Relaxed point defects in KS (P-62m)

Each is one defect in a periodic cell, named by the atoms that it adds and removes. Nearby atoms may have rearranged, and its site needn't be the most stable one. Unless it was free, the lattice is the bulk crystal's, which may come from another functional.

One K vacancy (K23S24, charge -1), loosely relaxed in r2SCAN+rVV10:
47
Lattice="-8.4493 0 -5.7779 4.2246 7.3173 -5.7779 4.2246 -7.3173 -11.5558" pbc="T T T"
S -0.027 -0.006 -21.311
S -0.005 0.031 -19.192
K 2.696 -0.027 -17.457
K -1.355 -2.163 -17.408
K -1.295 2.269 -17.354
S -0.066 -4.755 -16.304
S 4.201 -2.498 -16.187
S 0.04 0.019 -15.551
K -2.709 -4.687 -14.477
K 1.478 -2.643 -14.464
K -3.033 -0.016 -14.475
K 5.399 0.006 -14.459
K 1.533 2.629 -14.463
K -2.638 4.656 -14.425
S -0.006 0.007 -13.434
S -4.228 -2.417 -12.65
S -4.242 2.457 -12.684
S 0.04 4.819 -12.651
S -0.051 -4.795 -12.596
S 4.172 -2.43 -12.635
S 4.202 2.469 -12.588
K 2.885 -5.141 -11.717
K -1.304 -2.214 -11.554
K 2.563 0.015 -11.557
K -1.325 2.195 -11.61
S -4.242 2.501 -10.555
S -0.012 -4.842 -10.461
S 4.17 -2.459 -10.502
S -4.226 -2.421 -10.521
S 4.219 2.442 -10.457
S -0.018 4.75 -10.518
S -0.029 0.013 -9.698
K 1.494 -2.634 -8.651
K -2.686 4.704 -8.686
K -3.087 0.038 -8.648
K 1.452 2.637 -8.632
S -0.05 -0.02 -7.584
S -4.213 2.493 -6.882
S -0.104 4.676 -6.757
K 2.843 5.164 -5.937
K 2.625 0.014 -5.821
K -1.319 -2.179 -5.606
K -5.691 0.012 -5.628
K -1.39 2.096 -5.562
S 0.17 -0.031 -3.869
K 1.57 2.658 -2.879
S 0.278 -0.006 -1.766

One S vacancy (K24S23, charge -2, atomic moments summing to 1.1 μB), loosely relaxed in r2SCAN+rVV10:
47
Lattice="-8.4493 0 -5.7779 4.2246 7.3173 -5.7779 4.2246 -7.3173 -11.5558" pbc="T T T"
S -0.016 0.027 -20.068
K -1.237 -2.155 -17.562
K 2.485 -0.005 -17.562
K -1.23 2.131 -17.564
S -0.012 -4.831 -16.187
S 4.192 -2.402 -16.187
S 0.005 -0.01 -15.522
K -2.625 -4.571 -14.423
K 1.526 -2.645 -14.444
K -3.031 0.031 -14.427
K 5.267 -0.013 -14.42
K 1.487 2.639 -14.427
K -2.694 4.666 -14.439
S 0.003 -0.006 -13.402
S -4.232 -2.427 -12.691
S 4.22 2.448 -12.691
S -4.235 2.48 -12.669
S -0.032 4.912 -12.673
S 0.061 -4.878 -12.65
S 4.191 -2.488 -12.647
K -1.315 -2.275 -11.544
K 2.625 0.003 -11.542
K -1.319 2.289 -11.538
K 2.968 -5.137 -11.308
S -0.036 -4.912 -10.416
S -4.245 -2.493 -10.446
S 4.272 -2.423 -10.418
S -4.228 2.441 -10.357
S 4.284 2.431 -10.445
S 0.003 4.884 -10.355
S 0.003 -0.008 -9.705
K 1.528 -2.648 -8.67
K -3.061 -0.023 -8.653
K 1.551 2.638 -8.652
K -2.657 4.602 -8.634
S 0.006 -0.009 -7.585
S -4.249 2.399 -6.908
S 0.046 4.883 -6.908
K -1.314 2.279 -5.757
K -1.333 -2.278 -5.74
K 2.638 0.015 -5.739
K -5.896 -0.004 -5.567
K 2.951 5.106 -5.566
S 0 -0.001 -3.855
K -3.034 0.016 -2.856
K 1.5 2.635 -2.855
S 0.001 -0.002 -1.732

One interstitial S atom (K24S25, charge +2), relaxed in r2SCAN+rVV10:
49
Lattice="-8.4493 0 -5.7779 4.2246 7.3173 -5.7779 4.2246 -7.3173 -11.5558" pbc="T T T"
S -0.009 0.054 -21.344
S 0.021 0.066 -19.241
K -1.33 -2.083 -17.437
K 2.516 0.025 -17.334
K -1.291 2.21 -17.325
S 0.112 -4.923 -16.759
S 4.171 -2.41 -16.273
S -0.038 -0.06 -15.487
K 5.41 0.017 -14.466
K 1.546 2.546 -14.473
K -2.731 4.571 -14.479
K -2.707 -4.664 -14.434
K 1.524 -2.632 -14.417
K -3.071 -0.014 -14.413
S -0.008 -0.049 -13.394
S -0.017 4.737 -12.676
S -0.023 -4.832 -12.638
S -4.225 -2.46 -12.567
S 4.232 -2.434 -12.64
S -4.266 2.417 -12.582
S 4.229 2.427 -12.637
K 2.948 -5.021 -11.55
K 2.58 -0.014 -11.581
K -1.332 2.125 -11.563
K -1.301 -2.227 -11.516
S 0.02 4.816 -10.6
S 0.012 -4.893 -10.52
S -4.225 -2.477 -10.453
S 4.287 -2.442 -10.521
S -4.218 2.397 -10.467
S 4.209 2.423 -10.53
S 0.03 -0.01 -9.733
K -2.614 4.835 -8.783
K 1.568 -2.678 -8.687
K 1.558 2.628 -8.708
K -2.983 -0.05 -8.592
S 0.123 -0.045 -7.647
S -4.298 2.654 -7.224
S -0.042 4.832 -6.833
K -5.966 -0.145 -5.908
K -1.021 2.208 -5.907
K -1.293 -2.242 -5.849
K 2.592 -0.039 -5.709
K 2.927 5.016 -5.689
S -3.302 0.576 -4.894
S -0.074 -0.093 -3.909
K 1.378 2.639 -2.985
K -2.886 -0.074 -2.134
S 0.095 -0.035 -1.844

One interstitial S atom (K24S25, charge -2), relaxed in r2SCAN+rVV10:
49
Lattice="-8.4493 0 -5.7779 4.2246 7.3173 -5.7779 4.2246 -7.3173 -11.5558" pbc="T T T"
S 0.211 0.032 -22.03
S 0.086 0.13 -18.968
K -1.372 -1.99 -17.425
K 2.562 0.05 -17.274
K -1.215 2.25 -17.28
S -0.109 -4.481 -16.356
S 4.278 -2.356 -16.237
S -0.007 0.021 -15.468
K -2.748 -4.792 -14.546
K 1.497 -2.567 -14.478
K 5.75 0.011 -14.538
K -3.024 -0.034 -14.449
K 1.488 2.557 -14.439
K -2.885 4.806 -14.387
S -0.025 -0.057 -13.339
S 4.189 -2.398 -12.663
S 4.343 2.269 -12.659
S -0.158 4.611 -12.667
S -0.009 -4.802 -12.56
S -4.221 -2.421 -12.583
S -4.332 2.331 -12.612
K 2.849 4.721 -11.745
K 2.569 -0.006 -11.629
K -1.475 1.998 -11.574
K 2.904 -4.926 -11.509
K -1.336 -2.249 -11.542
S 4.2 -2.365 -10.527
S -4.333 2.281 -10.472
S 4.286 2.331 -10.522
S -0.166 4.469 -10.543
S -0.005 -4.839 -10.427
S -4.242 -2.393 -10.445
S 0.051 -0.082 -9.85
K 1.557 -2.653 -8.654
K 1.495 2.565 -8.702
K -2.804 4.936 -8.731
K -2.942 -0.015 -8.403
S 0.097 -0.059 -7.733
S -4.321 2.677 -6.924
S 0.092 5.026 -6.819
K -1.344 2.551 -5.982
K 2.481 -0.079 -5.793
K 2.955 4.913 -5.687
K -5.319 0.006 -5.594
S -2.239 -0.02 -5.161
S -0.271 -0.031 -4.432
K 1.363 2.456 -2.823
K -2.696 0.127 -2.327
S 0.227 -0.007 -1.12

One interstitial S atom (K24S25, charge +1, atomic moments summing to 0.6 μB), loosely relaxed in r2SCAN+rVV10:
49
Lattice="-8.4493 0 -5.7779 4.2246 7.3173 -5.7779 4.2246 -7.3173 -11.5558" pbc="T T T"
S 0.003 0.054 -21.332
S 0.028 0.056 -19.225
K -1.352 -2.067 -17.422
K 2.536 0.02 -17.323
K -1.293 2.23 -17.317
S 0.071 -4.884 -16.771
S 4.181 -2.413 -16.251
S -0.027 -0.067 -15.505
K 1.538 2.543 -14.474
K -2.724 4.575 -14.478
K -2.714 -4.654 -14.428
K 1.515 -2.621 -14.404
K -3.067 0.001 -14.418
K 5.416 0.02 -14.445
S -0.006 -0.038 -13.396
S -0.015 -4.851 -12.661
S -0.009 4.741 -12.661
S -4.217 -2.462 -12.581
S 4.226 -2.445 -12.647
S -4.263 2.431 -12.598
S 4.238 2.421 -12.649
K 2.946 -5.032 -11.554
K 2.59 -0.006 -11.571
K -1.332 2.121 -11.563
K -1.297 -2.231 -11.525
S 0.032 4.804 -10.572
S 0.015 -4.898 -10.534
S 4.27 -2.446 -10.516
S -4.227 2.402 -10.468
S 4.218 2.426 -10.521
S -4.211 -2.468 -10.449
S 0.029 -0.018 -9.733
K -2.615 4.829 -8.787
K 1.553 -2.667 -8.683
K 1.555 2.604 -8.704
K -2.979 -0.038 -8.591
K 1.317 7.197 -7.961
S 0.106 -0.042 -7.629
S -4.323 2.686 -7.242
S -0.045 4.83 -6.816
K -5.976 -0.177 -5.912
K -1.011 2.207 -5.878
K -1.279 -2.254 -5.842
K 2.617 -0.055 -5.732
K 2.929 5.019 -5.686
S -3.324 0.617 -4.968
S -0.03 -0.092 -3.903
K 1.375 2.623 -2.982
S 0.072 -0.04 -1.822

One interstitial S atom (K24S25, charge -1, atomic moments summing to 0.7 μB), relaxed in r2SCAN+rVV10:
49
Lattice="-8.4493 0 -5.7779 4.2246 7.3173 -5.7779 4.2246 -7.3173 -11.5558" pbc="T T T"
S 0.132 0.03 -22.027
S 0.095 0.071 -19.094
K -1.313 -2.031 -17.397
K 2.537 0.072 -17.303
K -1.181 2.185 -17.322
S -0.033 -4.593 -16.293
S 4.281 -2.307 -16.265
S 0.009 0.006 -15.428
K -2.76 -4.778 -14.561
K 5.709 0.011 -14.562
K 1.534 -2.552 -14.433
K -3.008 -0.064 -14.434
K 1.492 2.567 -14.433
K -2.838 4.747 -14.349
S -0.023 -0.027 -13.31
S -0.048 -4.767 -12.57
S -4.254 -2.435 -12.58
S 4.233 -2.398 -12.647
S 4.371 2.23 -12.641
S -4.298 2.31 -12.6
S -0.097 4.677 -12.604
K 2.876 4.619 -11.703
K 2.594 -0.031 -11.614
K 2.863 -4.912 -11.525
K -1.361 -2.218 -11.523
K -1.42 2.069 -11.527
S 4.232 -2.385 -10.513
S -4.324 2.286 -10.463
S 4.328 2.289 -10.502
S -0.073 4.582 -10.483
S -0.04 -4.815 -10.438
S -4.284 -2.419 -10.444
S 0.098 -0.061 -9.771
K -2.816 4.883 -8.767
K 1.521 2.582 -8.652
K 1.546 -2.678 -8.645
K -3.078 -0.031 -8.527
S -0.075 -0.046 -7.683
S -4.28 2.602 -6.857
S 0.096 5.077 -6.849
K -1.335 2.659 -5.963
K 2.481 -0.08 -5.812
K 2.942 4.913 -5.727
K -5.439 0 -5.618
S -2.086 -0.016 -5.353
S -0.294 -0.034 -4.386
K 1.395 2.524 -2.773
K -2.842 0.18 -2.473
S 0.162 0.01 -1.179

K in place of one S atom (K25S23, charge +1), relaxed in r2SCAN+rVV10:
48
Lattice="-8.4493 0 -5.7779 4.2246 7.3173 -5.7779 4.2246 -7.3173 -11.5558" pbc="T T T"
S 0.007 0.161 -21.301
S 0.042 0.006 -19.198
K -1.21 -2.265 -17.598
K -1.341 2.195 -17.415
K 2.599 -0.017 -17.247
S -0.064 -4.843 -16.316
S 4.223 -2.434 -16.335
S -0.153 -0.075 -15.554
K 1.587 -2.642 -14.483
K 1.473 2.616 -14.518
K -2.704 4.675 -14.48
K 5.394 -0.086 -14.446
K -2.414 -4.997 -14.262
K -2.936 0.375 -14.209
S -0.015 0.019 -13.45
S -4.221 -2.434 -12.753
S 4.213 -2.447 -12.688
S 0.008 4.843 -12.689
S 0.053 -4.889 -12.552
S 4.153 2.387 -12.596
S -4.232 2.56 -12.552
K 2.949 -5.179 -11.785
K 2.511 0 -11.737
K -1.238 -2.235 -11.599
K -1.264 2.245 -11.475
S -4.224 -2.447 -10.637
S -0.014 4.895 -10.558
S 4.181 2.335 -10.475
S 0.105 -4.847 -10.431
S -4.218 2.479 -10.429
K 4.275 -2.491 -9.843
S 0.099 -0.059 -9.715
K -3.033 -0.009 -8.685
K -2.668 4.723 -8.717
K 1.506 2.667 -8.639
K 1.151 -2.655 -8.406
S -0.043 0.049 -7.608
S -4.213 2.391 -6.888
S -0.008 4.919 -6.918
K -5.881 -0.016 -5.869
K 2.58 0.082 -5.789
K -1.311 2.28 -5.793
K -1.33 -2.263 -5.731
K 2.912 5.148 -5.743
S 0.005 -0.011 -4.023
K -3.03 -0.019 -2.955
K 1.454 2.67 -2.911
S 0.012 -0.083 -1.918

K in place of one S atom (K25S23, charge -1), loosely relaxed in r2SCAN+rVV10:
48
Lattice="-8.4493 0 -5.7779 4.2246 7.3173 -5.7779 4.2246 -7.3173 -11.5558" pbc="T T T"
S -0.087 -0.016 -20.112
K -1.28 2.083 -17.48
K -1.112 -2.443 -17.358
K 2.646 0.143 -17.346
S 4.184 -2.556 -16.055
S -0.069 0.049 -15.452
S 0.181 -4.922 -15.337
K -2.711 -4.684 -14.3
K 1.457 -2.281 -14.316
K -3.063 -0.014 -14.347
K 1.522 2.625 -14.297
K -2.636 4.589 -14.349
K 5.233 -0.094 -14.177
K 2.99 -4.878 -14.14
S -0.087 0.069 -13.327
S 0.156 -4.945 -13.113
S -4.205 -2.488 -12.562
S -4.247 2.482 -12.643
S 4.222 -2.62 -12.454
S 4.191 2.379 -12.476
S 0.015 4.931 -12.526
K -1.292 2.247 -11.491
K -1.188 -2.519 -11.45
K 2.612 -0.053 -11.415
K 2.856 -5.35 -10.849
S -4.148 2.422 -10.478
S -4.233 -2.538 -10.438
S 0.024 4.85 -10.406
S 4.281 -2.527 -10.336
S 4.252 2.392 -10.304
S -0.047 -5.001 -9.986
S 0.022 -0.064 -9.653
K -3.021 -0.041 -8.702
K 1.537 2.585 -8.56
K -2.646 4.651 -8.631
K 1.463 -2.732 -8.515
K 1.229 6.949 -8.468
S 0.034 -0.052 -7.538
S -4.123 2.394 -7.191
S 0.019 4.78 -6.618
K -1.492 2.145 -5.843
K -1.254 -2.304 -5.693
K 2.648 -0.012 -5.722
K -5.647 0.238 -5.558
K 3.027 5.153 -5.375
S 0.047 -0.075 -3.755
K 1.832 2.533 -2.914
S 0.112 -0.087 -1.631

S in place of one K atom (K23S25, charge +1), relaxed in r2SCAN+rVV10:
48
Lattice="-8.4493 0 -5.7779 4.2246 7.3173 -5.7779 4.2246 -7.3173 -11.5558" pbc="T T T"
S -0.169 0.038 -21.342
S -0.092 -0.105 -19.236
K 2.489 -0.015 -17.371
K -1.276 2.191 -17.381
K -1.367 -2.202 -17.322
S -0.11 -4.886 -16.253
S 4.129 -2.451 -16.332
S -0.044 -0.011 -15.484
K -2.825 -4.767 -14.484
K 5.305 0.022 -14.462
K 1.538 2.608 -14.461
K 1.487 -2.586 -14.408
K -3.066 -0.014 -14.426
K -2.55 4.526 -14.365
S -0.022 0.017 -13.375
S -0.054 -4.924 -12.699
S -4.271 -2.431 -12.632
S 4.174 -2.427 -12.635
S 4.221 2.439 -12.588
S 0.12 4.852 -12.568
S -4.232 2.444 -12.539
K 2.877 -5.047 -11.586
K -1.312 -2.265 -11.592
K 2.568 0.017 -11.524
K -1.275 2.205 -11.496
S -0.045 -4.891 -10.567
S -4.241 -2.487 -10.505
S 4.181 -2.439 -10.505
S 4.272 2.42 -10.458
S 0.187 4.752 -10.481
S -4.225 2.486 -10.408
S 0.005 -0.051 -9.652
K -2.595 4.948 -9.047
K -3.003 -0.127 -8.755
K 1.498 -2.666 -8.671
K 1.569 2.553 -8.644
S -0.005 0.003 -7.541
S -5.688 0.121 -6.977
S -0.096 4.819 -6.904
S -4.641 2.004 -6.687
K -1.354 2.209 -5.772
K 2.865 5.105 -5.844
K -1.161 -2.23 -5.689
K 2.57 0.002 -5.668
S 0.028 0.068 -3.439
K -3.346 -0.055 -2.961
K 1.515 2.869 -2.979
S 0.653 0.101 -1.446

S in place of one K atom (K23S25, charge -1), loosely relaxed in r2SCAN+rVV10:
48
Lattice="-8.4493 0 -5.7779 4.2246 7.3173 -5.7779 4.2246 -7.3173 -11.5558" pbc="T T T"
S 0.003 0.034 -21.325
S 0.036 0.065 -19.209
K 2.733 -0.004 -17.473
K -1.364 -2.116 -17.439
K -1.252 2.326 -17.391
S -0.154 -4.637 -16.314
S 4.259 -2.359 -15.957
S 0.054 0.062 -15.594
K -2.738 -4.639 -14.503
K 1.446 -2.578 -14.462
K -3.008 0.042 -14.519
K 1.572 2.68 -14.53
K -2.582 4.69 -14.454
K 5.447 0.132 -14.435
S 0.009 0.076 -13.478
S 0.126 4.878 -12.836
S -4.211 -2.361 -12.72
S -4.206 2.516 -12.719
S -0.051 -4.724 -12.629
S 4.159 -2.407 -12.647
S 4.243 2.51 -12.63
K 2.894 -5.136 -11.744
K -1.285 2.281 -11.668
K -1.279 -2.153 -11.592
K 2.572 0.064 -11.606
S 0.063 4.819 -10.701
S -4.2 -2.359 -10.59
S -4.209 2.567 -10.59
S 0.019 -4.783 -10.5
S 4.163 -2.4 -10.516
S 4.269 2.458 -10.502
S -0.021 0.081 -9.738
K 1.485 -2.553 -8.696
K -3.091 0.102 -8.728
K 1.498 2.725 -8.696
K -2.621 4.743 -8.722
S 0.367 5.607 -7.744
S -0.044 0.083 -7.622
S -4.186 2.56 -6.876
S -0.207 4.229 -6.339
K 2.863 5.198 -5.953
K 2.634 0.09 -5.879
K -1.233 -2.175 -5.667
K -5.665 0.02 -5.639
K -1.624 1.723 -5.364
S 0.321 -0.06 -3.869
K 1.625 2.669 -2.883
S 0.347 0.022 -1.759

S in place of one K atom (K23S25, charge -3), relaxed in r2SCAN+rVV10:
48
Lattice="-8.4493 0 -5.7779 4.2246 7.3173 -5.7779 4.2246 -7.3173 -11.5558" pbc="T T T"
S -0.011 -0.032 -21.336
S 0.056 0.105 -19.213
K 3.176 -0.139 -18.026
K -1.399 -2.048 -17.451
K -1.139 2.559 -17.301
S -0.251 -4.595 -16.309
S 4.24 -2.349 -16.028
S 0.024 0.107 -15.574
K -2.784 -4.614 -14.559
K 1.481 -2.494 -14.579
K -3.017 -0.005 -14.561
K 5.448 0.1 -14.463
K 1.748 2.487 -14.502
K -2.751 4.645 -14.376
S -0.023 0.068 -13.45
S 0.133 4.863 -13.299
S -4.211 -2.386 -13.077
S 4.159 -2.371 -12.786
S 0.062 -4.629 -12.712
S -4.185 2.453 -12.672
S 4.282 2.481 -12.578
K 2.991 -5.067 -11.743
K -1.523 -2.191 -11.559
K -5.585 -0.171 -11.553
K 2.544 0.034 -11.569
K -1.195 2.424 -11.648
S 0.053 -4.858 -10.599
S 4.173 -2.373 -10.615
S -4.194 2.597 -10.557
S 4.227 2.46 -10.455
S -0.062 4.604 -9.978
S -4.104 -2.406 -9.689
S -0.036 0.023 -9.685
S 0.806 6.336 -9.145
K 1.528 -2.617 -8.75
K -2.993 0.276 -8.639
K -2.765 4.697 -8.517
K 1.473 2.489 -8.387
S -0.041 -0.119 -7.561
S -4.328 2.513 -6.852
S -0.336 4.143 -6.385
K 2.637 5.227 -6.208
K -1.509 -2.21 -5.567
K -5.537 -0.169 -5.58
K -1.707 1.619 -5.218
S 0.457 -0.039 -3.876
K 1.577 2.711 -2.966
S 0.348 0.044 -1.767

S in place of one K atom (K23S25, charge -2, atomic moments summing to 0.6 μB), relaxed in r2SCAN+rVV10:
48
Lattice="-8.4493 0 -5.7779 4.2246 7.3173 -5.7779 4.2246 -7.3173 -11.5558" pbc="T T T"
S -0.021 -0.004 -21.339
S -0.02 0.103 -19.216
K 2.779 -0.001 -17.605
K -1.362 -2.13 -17.418
K -1.151 2.559 -17.314
S -0.116 -4.703 -16.285
S 4.177 -2.506 -16.116
S 0.084 0.063 -15.601
K -2.765 -4.617 -14.572
K -3.006 -0.03 -14.596
K 1.451 -2.577 -14.47
K 5.423 0.087 -14.461
K 1.707 2.51 -14.458
K -2.807 4.66 -14.396
S -0.004 0.028 -13.479
S 0.094 4.898 -13.283
S -4.209 -2.382 -13.079
S 4.194 -2.386 -12.816
S -0.035 -4.71 -12.644
S -4.188 2.414 -12.648
S 4.274 2.498 -12.593
K 2.925 -5.08 -11.751
K -1.214 2.329 -11.7
K 2.575 0.021 -11.586
K -1.552 -2.195 -11.535
K -5.64 -0.193 -11.522
S 4.184 -2.415 -10.65
S 0.025 -4.829 -10.523
S 4.23 2.462 -10.47
S -4.183 2.55 -10.533
S -0.099 4.605 -10.078
S -4.154 -2.408 -9.671
S -0.002 0.055 -9.707
S 0.868 6.037 -8.999
K 1.542 -2.593 -8.75
K -2.961 0.254 -8.658
K -2.82 4.746 -8.566
K 1.567 2.555 -8.498
S 0.004 -0.018 -7.583
S -4.232 2.516 -6.844
S -0.191 4.545 -6.628
K 2.814 5.166 -6.022
K -1.444 -2.2 -5.663
K -5.561 -0.127 -5.61
K -1.445 1.969 -5.449
S 0.289 -0.02 -3.882
K 1.615 2.646 -2.882
S 0.299 0.03 -1.771
